Relaxed structures: In0.75Ga0.25As/In0.5Ga0.5As0.875P0.125 on In0.5Al0.5As(001)

Each layer is strained to the substrate's lattice, and an alloy is one quasirandom cell.

Bulk In0.5Ga0.5As0.875P0.125, strained in its (001) plane (14 As, 8 Ga, 8 In and 2 P atoms), relaxed in r2SCAN+rVV10:
32
Lattice="8.3099 0 0 0 8.3099 0 0 0 11.6107" pbc="T T T"
In 0.038 0.012 0.641
Ga 8.302 4.147 0.657
Ga 4.172 4.181 0.703
Ga 4.123 8.276 0.684
P 6.243 4.147 1.937
As 6.135 0.009 2.054
As 2.075 4.246 2.05
As 2.181 8.207 2.168
In 6.191 2.159 3.535
In 6.203 6.153 3.518
In 2.116 2.112 3.581
Ga 2.11 6.184 3.561
As 0.099 6.225 4.945
As 8.295 2.079 5.066
As 4.058 6.12 5.068
As 4.165 2.189 5.19
In 0.033 4.193 6.576
Ga 4.113 4.187 6.595
In 0.033 8.268 6.573
In 4.121 8.28 6.593
As 6.131 4.256 7.991
As 2.17 4.154 8.106
As 6.241 8.211 8.109
As 2.068 0.015 8.225
In 6.244 2.116 9.521
Ga 2.104 6.197 9.502
Ga 6.198 6.196 9.478
Ga 2.068 2.129 9.55
As 8.299 6.121 10.797
P 0.101 2.196 10.9
As 4.16 6.222 10.897
As 4.058 2.082 10.999

A superlattice of the two layers (45 As, 17 Ga, 31 In and 3 P atoms), relaxed in r2SCAN:
96
Lattice="8.3099 0 0 0 8.3099 0 0 0 35.6716" pbc="T T T"
In 0.011 8.281 0.749
In 4.151 8.281 0.705
In 0.018 4.178 0.775
Ga 4.139 4.181 0.757
As 2.194 4.172 2.249
As 6.12 4.185 2.203
As 2.104 8.289 2.307
As 6.213 8.283 2.279
In 2.146 2.09 3.823
In 6.165 2.097 3.789
In 6.171 6.213 3.847
In 2.15 6.215 3.884
As 8.3 2.086 5.271
As 8.295 6.226 5.337
As 4.167 2.076 5.489
As 4.185 6.233 5.551
Ga 4.175 0.024 6.887
In 8.279 0.026 6.866
Ga 4.176 4.13 6.88
In 8.281 4.13 6.862
As 2.176 0.003 8.292
As 2.169 4.15 8.269
As 6.123 0.097 8.388
As 6.133 4.058 8.367
In 2.124 2.09 9.849
Ga 6.166 2.091 9.846
In 2.138 6.218 9.846
In 6.176 6.221 9.848
As 8.203 2.073 11.23
As 0.002 6.24 11.332
As 4.245 2.159 11.39
As 4.158 6.146 11.491
In 8.286 4.126 12.849
In 4.17 0.025 12.918
In 8.288 0.032 12.869
Ga 4.178 4.128 12.87
As 2.178 4.123 14.288
As 6.129 4.136 14.345
As 2.06 0.021 14.445
As 6.244 0.015 14.481
In 2.109 6.175 15.92
In 2.114 2.128 15.972
In 6.19 2.118 16.008
In 6.2 6.189 15.953
As 0.012 2.2 17.516
As 0.005 6.112 17.465
As 4.134 2.083 17.627
As 4.149 6.221 17.562
In 0.027 8.294 18.925
Ga 4.136 8.283 18.935
Ga 4.183 4.176 18.958
Ga 8.283 4.175 18.952
P 6.231 4.164 20.225
As 6.129 0 20.334
As 2.082 4.237 20.306
As 2.19 8.216 20.421
In 2.116 2.112 21.845
In 6.19 2.16 21.799
Ga 2.123 6.185 21.81
In 6.196 6.159 21.805
As 0.11 6.225 23.197
As 8.295 2.078 23.325
As 4.051 6.123 23.338
As 4.165 2.192 23.45
In 0.037 4.194 24.829
In 0.039 8.265 24.826
In 4.12 8.284 24.849
Ga 4.113 4.187 24.854
As 6.135 4.258 26.242
As 2.17 4.154 26.359
As 6.244 8.211 26.355
As 2.069 0.018 26.476
Ga 2.105 6.2 27.747
Ga 6.2 6.198 27.725
Ga 2.068 2.13 27.799
In 6.245 2.114 27.763
As 8.302 6.126 29.036
P 0.103 2.194 29.141
As 4.16 6.224 29.138
As 4.059 2.081 29.243
In 0.043 0.012 30.492
Ga 8.304 4.149 30.497
Ga 4.123 8.274 30.537
Ga 4.175 4.183 30.552
P 6.25 4.15 31.771
As 6.141 0.007 31.898
As 2.073 4.253 31.895
As 2.179 8.201 32.024
In 2.114 2.116 33.413
In 6.2 2.164 33.364
In 6.22 6.149 33.354
Ga 2.108 6.178 33.424
As 0.089 6.217 34.814
As 8.299 2.084 34.904
As 4.084 6.107 34.894
As 4.169 2.2 35.003
